Relaxed crystal structures

Sm4Bi3 (I-43d), relaxed in r2SCAN:
{"group": "I-43d", "cell": {"a": 9.567}, "sites": [["Sm", "16c", 0.0716, 0.0716, 0.0716], ["Bi", "12a", 0.375, 0, 0.25]]}

Sm5Bi3 (P63/mcm), relaxed in r2SCAN:
{"group": "P6_3/mcm", "cell": {"a": 9.353, "c": 6.507}, "sites": [["Sm", "4d", "1/3", "2/3", 0], ["Sm", "6g", 0.248, 0, 0.25], ["Bi", "6g", 0.6135, 0, 0.25]]}

Sm2Bi (I4/mmm), relaxed in r2SCAN:
{"group": "I4/mmm", "cell": {"a": 4.551, "c": 17.861}, "sites": [["Sm", "4c", 0, 0.5, 0], ["Sm", "4e", 0, 0, 0.3213], ["Bi", "4e", 0, 0, 0.1392]]}

SmBi2 (Cmcm), relaxed in r2SCAN:
{"group": "Cmcm", "cell": {"a": 4.557, "b": 17.272, "c": 4.645}, "sites": [["Sm", "4c", 0, 0.1034, 0.25], ["Bi", "4c", 0, 0.7498, 0.25], ["Bi", "4c", 0, 0.43, 0.25]]}

Sm3Bi (I-4), relaxed in r2SCAN:
{"group": "I-4", "cell": {"a": 12.909, "c": 6.312}, "sites": [["Sm", "8g", 0.0791, 0.1098, 0.2372], ["Sm", "8g", 0.3584, 0.0323, 0.981], ["Sm", "8g", 0.1767, 0.216, 0.7496], ["Bi", "8g", 0.2998, 0.0439, 0.4743]]}

Sm3Bi2 (I4/mmm), relaxed in r2SCAN:
{"group": "I4/mmm", "cell": {"a": 4.558, "c": 30.774}, "sites": [["Sm", "4c", 0, 0.5, 0], ["Sm", "4e", 0, 0, 0.1962], ["Sm", "4e", 0, 0, 0.3989], ["Bi", "4e", 0, 0, 0.0828], ["Bi", "4e", 0, 0, 0.2992]]}

Sm2Bi (P-62m), relaxed in r2SCAN:
{"group": "P-62m", "cell": {"a": 8.594, "c": 4.431}, "sites": [["Sm", "3f", 0.2619, 0, 0], ["Sm", "3g", 0.5922, 0, 0.5], ["Bi", "2c", "1/3", "2/3", 0], ["Bi", "1b", 0, 0, 0.5]]}

Sm2Bi (Pnma), relaxed in r2SCAN:
{"group": "Pnma", "cell": {"a": 8.13, "b": 4.575, "c": 10.211}, "sites": [["Sm", "4c", 0.8685, 0.25, 0.0577], ["Sm", "4c", 0.9428, 0.25, 0.675], ["Bi", "4c", 0.2701, 0.25, 0.1361]]}

Sm3Bi (Pm-3m), relaxed in r2SCAN:
{"group": "Pm-3m", "cell": {"a": 4.925}, "sites": [["Sm", "3c", 0, 0.5, 0.5], ["Bi", "1a", 0, 0, 0]]}
